Relaxed surfaces of BiSc3S6 (R3)

Miller indices refer to the conventional cell with roughly a = 6.6 Å, c = 17.9 Å. A slab's termination, or an adsorbate's site, needn't be the most stable one. Unless it was free, the lattice is the bulk crystal's, which may come from another functional.

A (0001) slab (3 Bi, 18 S and 9 Sc atoms), relaxed in r2SCAN with the first 18 atoms held:
30
Lattice="6.619 0 0 -3.3095 5.7323 0 0 0 32.2801" pbc="T T F"
S -0.787 2.034 11.644
S 1.941 4.033 11.644
S -1.154 5.397 11.644
Sc 0 0 12.956
Sc 0 3.822 13.387
S 4.526 0.05 14.548
S 1.09 1.788 14.548
S 4.312 3.894 14.548
Sc 3.31 1.911 15.837
Bi 0 0 16.486
S 2.522 0.123 17.581
S 5.251 2.123 17.581
S 2.155 3.486 17.581
Sc 0 3.822 18.893
Sc 3.31 1.911 19.324
S 1.003 1.983 20.485
S -2.093 3.872 20.485
S 1.09 5.609 20.485
S 1.082 1.904 8.612
S -2.202 3.843 8.612
S 1.119 5.717 8.612
Sc 0 0 9.767
Sc 0 3.822 9.846
Bi 3.31 1.911 10.057
Sc 0 0 22.023
Sc 3.31 1.911 22.474
Bi 0 3.822 22.534
S 2.004 0.176 23.573
S 5.464 1.647 23.573
S 2.46 3.908 23.573

A (01-12) slab (3 Bi, 18 S and 9 Sc atoms), relaxed in r2SCAN with the first 10 atoms held:
30
Lattice="6.619 0 0 0 7.0606 0 0 0 27.5887" pbc="T T F"
S 4.4 1.556 12.27
S 5.465 5.026 12.484
Sc 0 2.707 12.864
Sc 3.31 6.31 12.912
S 1.941 4.288 13.63
S 1.216 0.616 13.731
Bi 3.31 2.218 14.822
Sc 0 5.639 14.752
S 5.832 3.206 15.311
S 4.312 6.654 15.319
S 1.118 4.622 7.494
S 2.22 1.082 7.607
Sc 3.154 5.851 8.202
Sc 0.238 2.345 8.271
S 5.272 0.316 8.571
S 4.592 3.721 8.741
Sc 3.38 1.694 9.842
Bi 6.581 5.358 9.848
S 1.095 2.683 10.545
S 2.523 6.333 10.505
S 2.034 1.8 17.18
S 1.048 5.52 17.187
Sc 3.373 6.586 17.735
Sc 6.534 3.141 17.798
S 5.248 1.127 18.509
S 4.496 4.491 18.581
Sc 3.135 2.472 19.252
Bi 0.3 6.075 19.656
S 2.609 0.094 20.133
S 1.048 3.527 20.099
